Relaxed structures: Cu3Al with Pt on 9 of 18 Cu sites

The cell and atoms relaxed within their starting symmetry. The learned potential PET-MAD chose the sites of any additives.

The crystal (Al6Cu9Pt9), relaxed in r2SCAN:
{"group": "C2", "cell": {"a": 13.072, "b": 5.538, "c": 8.936, "beta": 95.34}, "sites": [["Al", "4c", 0.0022, 0.4242, 0.7479], ["Al", "4c", 0.1641, 0.9173, 0.5863], ["Al", "4c", 0.1693, 0.9084, 0.0814], ["Cu", "2a", 0, 0.1668, 0], ["Cu", "4c", 0.007, 0.9325, 0.2444], ["Cu", "4c", 0.1602, 0.4028, 0.0904], ["Cu", "4c", 0.1672, 0.1665, 0.3348], ["Cu", "4c", 0.1704, 0.4148, 0.5793], ["Pt", "2a", 0, 0.6675, 0], ["Pt", "2b", 0, 0.1678, 0.5], ["Pt", "2b", 0, 0.6685, 0.5], ["Pt", "4c", 0.1633, 0.1657, 0.8372], ["Pt", "4c", 0.168, 0.6666, 0.3344], ["Pt", "4c", 0.1699, 0.666, 0.831]]}
